Relaxed structures from a DFT study of MoCl4 adsorbed on Mo(110) precovered with 7.1 NH per nm²

They can include metastable forms and reference structures, such as a clean host or a free molecule. Learned potentials proposed many of the starting structures, and made any amorphous part.

A slab (Cl4H8Mo65N8), relaxed in rev-vdW-DF2 with the first 32 atoms held:
85
Lattice="10.9074 0 0 -3.6358 10.2836 0 0 0 22.5" pbc="T T F"
Mo 0 0 6
Mo 2.727 0 6
Mo 5.454 0 6
Mo 8.181 0 6
Mo -0.909 2.571 6
Mo 1.818 2.571 6
Mo 4.545 2.571 6
Mo 7.272 2.571 6
Mo -1.818 5.142 6
Mo 0.909 5.142 6
Mo 3.636 5.142 6
Mo 6.363 5.142 6
Mo -2.727 7.713 6
Mo 0 7.713 6
Mo 2.727 7.713 6
Mo 5.454 7.713 6
Mo 0.909 1.285 8.226
Mo 3.636 1.285 8.226
Mo 6.363 1.285 8.226
Mo 9.089 1.285 8.226
Mo 0 3.856 8.226
Mo 2.727 3.856 8.226
Mo 5.454 3.856 8.226
Mo 8.181 3.856 8.226
Mo -0.909 6.427 8.226
Mo 1.818 6.427 8.226
Mo 4.545 6.427 8.226
Mo 7.272 6.427 8.226
Mo -1.818 8.998 8.226
Mo 0.909 8.998 8.226
Mo 3.636 8.998 8.226
Mo 6.363 8.998 8.226
Mo 3.603 5.151 10.421
Mo 6.28 5.165 10.448
Mo -3.553 10.26 10.448
Mo -0.876 10.274 10.421
Mo 5.523 0.035 10.452
Mo -0.905 2.578 10.477
Mo 1.818 2.55 10.464
Mo 4.545 2.592 10.464
Mo 7.268 2.563 10.477
Mo 0.84 5.106 10.452
Mo 9.025 5.146 10.456
Mo -0.001 7.704 10.484
Mo 2.729 7.721 10.484
Mo 5.46 7.745 10.487
Mo 8.175 7.68 10.487
Mo 4.61 10.279 10.455
Mo 9.215 1.3 12.565
Mo 8.057 3.84 12.565
Mo 1.423 6.388 12.637
Mo 1.307 9.036 12.637
Mo 3.808 1.224 12.688
Mo 2.557 3.916 12.688
Mo -1.317 6.368 12.749
Mo 4.159 6.379 12.707
Mo 6.871 6.383 12.73
Mo -1.429 9.045 12.707
Mo 6.767 9.041 12.73
Mo 4.047 9.056 12.75
Mo 1.086 1.295 12.774
Mo 6.449 1.267 12.78
Mo 5.279 3.845 12.774
Mo -0.084 3.873 12.78
N 0.021 7.715 13.695
N 2.709 7.709 13.696
N -2.719 7.706 13.765
N 5.449 7.717 13.766
N 2.481 0.357 14.015
N 5.042 2.181 13.99
N 1.323 2.959 13.99
N 3.884 4.784 14.015
Mo 8.636 2.57 14.632
H 0.079 7.721 14.727
H 2.651 7.703 14.727
Cl 10.395 0.642 14.805
Cl 6.877 4.498 14.806
H 5.457 7.726 14.797
H 8.181 7.697 14.797
H 2.497 0.382 15.043
H 5.018 2.211 15.017
H 1.347 2.93 15.017
H 3.868 4.758 15.043
Cl 7.244 0.504 15.074
Cl -0.879 4.635 15.075

A slab (Cl4H8Mo65N8), relaxed in rev-vdW-DF2 with the first 32 atoms held:
85
Lattice="10.9074 0 0 -3.6358 10.2836 0 0 0 22.5" pbc="T T F"
Mo 0 0 6
Mo 2.727 0 6
Mo 5.454 0 6
Mo 8.181 0 6
Mo -0.909 2.571 6
Mo 1.818 2.571 6
Mo 4.545 2.571 6
Mo 7.272 2.571 6
Mo -1.818 5.142 6
Mo 0.909 5.142 6
Mo 3.636 5.142 6
Mo 6.363 5.142 6
Mo -2.727 7.713 6
Mo 0 7.713 6
Mo 2.727 7.713 6
Mo 5.454 7.713 6
Mo 0.909 1.285 8.226
Mo 3.636 1.285 8.226
Mo 6.363 1.285 8.226
Mo 9.089 1.285 8.226
Mo 0 3.856 8.226
Mo 2.727 3.856 8.226
Mo 5.454 3.856 8.226
Mo 8.181 3.856 8.226
Mo -0.909 6.427 8.226
Mo 1.818 6.427 8.226
Mo 4.545 6.427 8.226
Mo 7.272 6.427 8.226
Mo -1.818 8.998 8.226
Mo 0.909 8.998 8.226
Mo 3.636 8.998 8.226
Mo 6.363 8.998 8.226
Mo 10.893 0.014 10.428
Mo 1.777 2.562 10.413
Mo 9.962 2.588 10.432
Mo 3.662 5.104 10.426
Mo 6.337 5.161 10.427
Mo 5.495 7.707 10.434
Mo 5.436 0.021 10.508
Mo 8.182 0.005 10.46
Mo 4.513 2.56 10.481
Mo 7.223 2.613 10.492
Mo 0.906 5.144 10.466
Mo 9.055 5.163 10.486
Mo 0.013 7.72 10.499
Mo 2.769 7.686 10.486
Mo -2.687 7.752 10.458
Mo -0.87 10.254 10.479
Mo 0.811 1.316 12.477
Mo 2.464 3.727 12.649
Mo 8.003 3.948 12.576
Mo 2.022 6.309 12.617
Mo 3.708 8.968 12.618
Mo 6.303 1.202 12.738
Mo 9.026 1.333 12.673
Mo 5.175 3.769 12.719
Mo -0.106 3.882 12.686
Mo -0.695 6.51 12.723
Mo 4.867 6.451 12.72
Mo 7.526 6.642 12.663
Mo 6.346 9.088 12.728
Mo 3.522 1.264 12.849
Mo 0.983 8.961 12.801
Mo -1.831 9.109 12.862
N 3.573 5.13 13.745
N 6.516 5.11 13.713
N 5.041 2.174 14.033
N 0.811 7.234 13.978
N -2.051 7.348 14.034
N 4.987 8.107 13.998
N 2.473 9.813 13.982
N -0.333 9.88 14.077
Mo -0.338 2.111 14.637
H 6.583 5.076 14.743
H 3.548 5.088 14.775
Cl 2.169 2.423 14.898
Cl -3.382 9.929 14.898
H 0.75 7.231 15.005
H 5.014 8.233 15.018
H 2.491 9.853 15.008
Cl 8.18 1.748 15.077
H 5.026 2.117 15.06
Cl -0.791 4.473 15.099
H -2.036 7.35 15.061
H -0.343 9.893 15.104

A slab (Cl4H8Mo65N8), relaxed in rev-vdW-DF2 with the first 32 atoms held:
85
Lattice="10.9074 0 0 -3.6358 10.2836 0 0 0 22.5" pbc="T T F"
Mo 0 0 6
Mo 2.727 0 6
Mo 5.454 0 6
Mo 8.181 0 6
Mo -0.909 2.571 6
Mo 1.818 2.571 6
Mo 4.545 2.571 6
Mo 7.272 2.571 6
Mo -1.818 5.142 6
Mo 0.909 5.142 6
Mo 3.636 5.142 6
Mo 6.363 5.142 6
Mo -2.727 7.713 6
Mo 0 7.713 6
Mo 2.727 7.713 6
Mo 5.454 7.713 6
Mo 0.909 1.285 8.226
Mo 3.636 1.285 8.226
Mo 6.363 1.285 8.226
Mo 9.089 1.285 8.226
Mo 0 3.856 8.226
Mo 2.727 3.856 8.226
Mo 5.454 3.856 8.226
Mo 8.181 3.856 8.226
Mo -0.909 6.427 8.226
Mo 1.818 6.427 8.226
Mo 4.545 6.427 8.226
Mo 7.272 6.427 8.226
Mo -1.818 8.998 8.226
Mo 0.909 8.998 8.226
Mo 3.636 8.998 8.226
Mo 6.363 8.998 8.226
Mo 2.764 0.022 10.43
Mo 9.989 2.57 10.427
Mo 9.01 5.141 10.414
Mo -3.582 10.264 10.414
Mo 4.6 10.274 10.443
Mo 5.521 0.021 10.481
Mo 1.806 2.562 10.482
Mo 4.54 2.579 10.524
Mo 7.265 2.568 10.474
Mo 0.841 5.123 10.454
Mo 3.566 5.147 10.477
Mo 6.277 5.154 10.457
Mo -0.01 7.735 10.48
Mo 2.721 7.736 10.473
Mo 5.438 7.726 10.491
Mo 8.161 7.71 10.476
Mo 9.232 1.304 12.542
Mo 8.132 3.856 12.641
Mo -1.341 6.43 12.633
Mo 1.061 1.314 12.704
Mo 3.736 1.329 12.738
Mo 6.483 1.274 12.734
Mo -0.188 3.967 12.666
Mo 1.395 6.413 12.688
Mo 4.119 6.386 12.737
Mo 6.858 6.393 12.72
Mo -1.437 9.093 12.666
Mo 1.255 9.062 12.705
Mo 4.012 9.053 12.747
Mo 6.746 9.062 12.716
Mo 2.558 3.905 12.789
Mo 5.345 3.874 12.769
N -2.725 7.736 13.7
N -0.046 7.721 13.701
N 2.685 7.733 13.76
N 5.446 7.725 13.755
N 2.374 2.219 13.999
N 5.134 2.179 13.957
N 1.145 4.829 13.994
N 3.983 4.783 14.031
Cl 10.484 0.594 14.724
Mo 8.72 2.502 14.687
H -2.676 7.719 14.731
H -0.072 7.694 14.732
Cl 7.039 4.495 14.848
H 2.673 7.736 14.791
H 5.464 7.744 14.786
Cl 7.292 0.411 14.994
H 2.28 2.223 15.022
H 5.105 2.231 14.983
H 1.024 4.769 15.015
H 3.968 4.748 15.058
Cl -0.826 3.631 16.269

A slab (Cl4H8Mo65N8), relaxed in rev-vdW-DF2 with the first 32 atoms held:
85
Lattice="10.9074 0 0 -3.6358 10.2836 0 0 0 22.5" pbc="T T F"
Mo 0 0 6
Mo 2.727 0 6
Mo 5.454 0 6
Mo 8.181 0 6
Mo -0.909 2.571 6
Mo 1.818 2.571 6
Mo 4.545 2.571 6
Mo 7.272 2.571 6
Mo -1.818 5.142 6
Mo 0.909 5.142 6
Mo 3.636 5.142 6
Mo 6.363 5.142 6
Mo -2.727 7.713 6
Mo 0 7.713 6
Mo 2.727 7.713 6
Mo 5.454 7.713 6
Mo 0.909 1.285 8.226
Mo 3.636 1.285 8.226
Mo 6.363 1.285 8.226
Mo 9.089 1.285 8.226
Mo 0 3.856 8.226
Mo 2.727 3.856 8.226
Mo 5.454 3.856 8.226
Mo 8.181 3.856 8.226
Mo -0.909 6.427 8.226
Mo 1.818 6.427 8.226
Mo 4.545 6.427 8.226
Mo 7.272 6.427 8.226
Mo -1.818 8.998 8.226
Mo 0.909 8.998 8.226
Mo 3.636 8.998 8.226
Mo 6.363 8.998 8.226
Mo 2.741 0.016 10.383
Mo 4.574 2.565 10.446
Mo 3.608 5.095 10.427
Mo 6.363 5.138 10.411
Mo 8.15 7.71 10.426
Mo -3.601 10.267 10.441
Mo -0.902 2.581 10.453
Mo 1.811 2.557 10.492
Mo 7.303 2.557 10.478
Mo 0.89 5.132 10.506
Mo 9.056 5.18 10.479
Mo 0.003 7.722 10.5
Mo 2.764 7.695 10.51
Mo 5.476 7.699 10.463
Mo 1.861 10.274 10.475
Mo 4.599 10.262 10.46
Mo 9.188 1.262 12.642
Mo 4.419 6.1 12.635
Mo -1.077 6.574 12.646
Mo 0.965 9.041 12.623
Mo -1.653 9.177 12.63
Mo 6.487 1.166 12.704
Mo 3.795 1.262 12.672
Mo 1.02 1.409 12.697
Mo 5.506 3.769 12.704
Mo 8.195 3.83 12.659
Mo -0.041 3.988 12.735
Mo 7.008 6.386 12.715
Mo 3.726 8.856 12.676
Mo 6.589 9.033 12.727
Mo 2.782 3.805 12.783
Mo 1.694 6.42 12.815
N 5.306 7.668 13.72
N -2.647 7.721 13.776
N 2.199 8.143 13.944
N 2.459 0.353 13.981
N 4.183 2.826 13.973
N 1.258 3.013 13.972
N 3.038 5.454 14.042
N 0.16 5.653 14.001
Mo 8.446 2.419 14.743
Cl 6.988 4.54 14.812
H -2.656 7.747 14.806
H 5.296 7.675 14.752
Cl 9.875 0.277 14.922
H 2.459 0.422 15.006
H 4.275 2.782 14.995
H 1.237 2.99 15.001
H 0.153 5.527 15.022
H 2.255 8.168 14.969
H 3.089 5.42 15.068
Cl 6.513 1.052 15.24
Cl -0.977 3.393 16.303

A slab (Cl4H8Mo65N8), relaxed in rev-vdW-DF2 with the first 32 atoms held:
85
Lattice="10.9074 0 0 -3.6358 10.2836 0 0 0 22.5" pbc="T T F"
Mo 0 0 6
Mo 2.727 0 6
Mo 5.454 0 6
Mo 8.181 0 6
Mo -0.909 2.571 6
Mo 1.818 2.571 6
Mo 4.545 2.571 6
Mo 7.272 2.571 6
Mo -1.818 5.142 6
Mo 0.909 5.142 6
Mo 3.636 5.142 6
Mo 6.363 5.142 6
Mo -2.727 7.713 6
Mo 0 7.713 6
Mo 2.727 7.713 6
Mo 5.454 7.713 6
Mo 0.909 1.285 8.226
Mo 3.636 1.285 8.226
Mo 6.363 1.285 8.226
Mo 9.089 1.285 8.226
Mo 0 3.856 8.226
Mo 2.727 3.856 8.226
Mo 5.454 3.856 8.226
Mo 8.181 3.856 8.226
Mo -0.909 6.427 8.226
Mo 1.818 6.427 8.226
Mo 4.545 6.427 8.226
Mo 7.272 6.427 8.226
Mo -1.818 8.998 8.226
Mo 0.909 8.998 8.226
Mo 3.636 8.998 8.226
Mo 6.363 8.998 8.226
Mo 0.835 5.125 10.436
Mo 3.583 5.15 10.44
Mo 9.018 5.13 10.423
Mo 6.285 5.161 10.439
Mo -3.572 10.256 10.413
Mo 4.599 10.275 10.438
Mo 2.767 0.009 10.478
Mo 5.503 0.02 10.513
Mo 1.813 2.569 10.457
Mo 4.547 2.592 10.485
Mo 7.266 2.565 10.472
Mo 9.993 2.581 10.462
Mo -0.021 7.736 10.518
Mo 2.731 7.71 10.486
Mo 5.443 7.734 10.475
Mo 8.15 7.694 10.46
Mo 9.199 1.29 12.551
Mo 8.081 3.864 12.613
Mo -1.293 6.367 12.64
Mo 1.491 6.4 12.634
Mo 6.463 1.283 12.734
Mo 0.973 1.358 12.665
Mo 5.315 3.842 12.717
Mo -0.152 3.949 12.73
Mo 2.532 3.932 12.703
Mo 4.198 6.378 12.717
Mo 6.908 6.401 12.687
Mo 6.821 9.069 12.722
Mo 3.668 1.357 12.79
Mo 4.035 9.049 12.752
Mo -1.345 9.119 12.789
Mo 1.285 9.06 12.78
N 0.053 7.527 13.673
N -2.663 7.699 13.716
N 5.497 7.747 13.742
N 2.745 7.692 13.761
N 5.134 2.224 13.957
N 2.261 2.313 13.969
N 3.941 4.777 13.989
N -0.001 10.076 14.102
Mo 8.756 2.483 14.654
H -2.687 7.646 14.748
H 0.02 7.597 14.701
Cl 10.506 0.589 14.771
H 2.737 7.654 14.791
H 5.515 7.754 14.774
Cl 7.278 0.471 15.037
H 2.143 2.322 14.99
H 5.135 2.252 14.984
Cl 7.156 4.439 14.951
H 3.935 4.697 15.014
H -0.019 10.155 15.127
Cl -0.375 4.043 15.249

A slab (H8Mo64N8), relaxed in rev-vdW-DF2 with the first 32 atoms held:
80
Lattice="10.9074 0 0 -3.6358 10.2836 0 0 0 22.5" pbc="T T F"
Mo 0 0 6
Mo 2.727 0 6
Mo 5.454 0 6
Mo 8.181 0 6
Mo -0.909 2.571 6
Mo 1.818 2.571 6
Mo 4.545 2.571 6
Mo 7.272 2.571 6
Mo -1.818 5.142 6
Mo 0.909 5.142 6
Mo 3.636 5.142 6
Mo 6.363 5.142 6
Mo -2.727 7.713 6
Mo 0 7.713 6
Mo 2.727 7.713 6
Mo 5.454 7.713 6
Mo 0.909 1.285 8.226
Mo 3.636 1.285 8.226
Mo 6.363 1.285 8.226
Mo 9.089 1.285 8.226
Mo 0 3.856 8.226
Mo 2.727 3.856 8.226
Mo 5.454 3.856 8.226
Mo 8.181 3.856 8.226
Mo -0.909 6.427 8.226
Mo 1.818 6.427 8.226
Mo 4.545 6.427 8.226
Mo 7.272 6.427 8.226
Mo -1.818 8.998 8.226
Mo 0.909 8.998 8.226
Mo 3.636 8.998 8.226
Mo 6.363 8.998 8.226
Mo 2.712 0.005 10.382
Mo 4.563 2.576 10.433
Mo 6.366 5.138 10.385
Mo 8.166 7.7 10.404
Mo -3.597 10.258 10.428
Mo 5.471 0.004 10.471
Mo -0.888 2.539 10.457
Mo 1.819 2.557 10.511
Mo 7.284 2.559 10.461
Mo 0.923 5.117 10.516
Mo 3.639 5.137 10.487
Mo 9.092 5.13 10.466
Mo 0.006 7.702 10.48
Mo 2.763 7.71 10.511
Mo 5.477 7.726 10.497
Mo 4.584 10.281 10.467
Mo 9.109 1.266 12.56
Mo 5.605 3.815 12.626
Mo 8.222 3.81 12.612
Mo 7.285 6.232 12.621
Mo 0.899 9.005 12.604
Mo -1.756 9.112 12.642
Mo 3.703 1.165 12.658
Mo 6.377 1.251 12.656
Mo 0.919 1.377 12.727
Mo 0.008 3.997 12.73
Mo 4.617 6.274 12.715
Mo -1.007 6.547 12.661
Mo 6.405 8.913 12.7
Mo 3.596 8.96 12.737
Mo 2.904 3.794 12.793
Mo 1.812 6.421 12.801
N 8.096 7.728 13.812
N 4.548 2.603 13.906
N 4.995 8.007 13.922
N 2.296 0.359 13.984
N 1.305 3.002 13.961
N 3.182 5.466 14.019
N 0.259 5.644 13.999
N 2.122 8.148 13.98
H 8.09 7.72 14.839
H 4.593 2.596 14.932
H 5.02 7.914 14.944
H 2.328 0.389 15.01
H 1.376 2.986 14.986
H 3.229 5.462 15.046
H 0.292 5.6 15.024
H 2.141 8.15 15.006
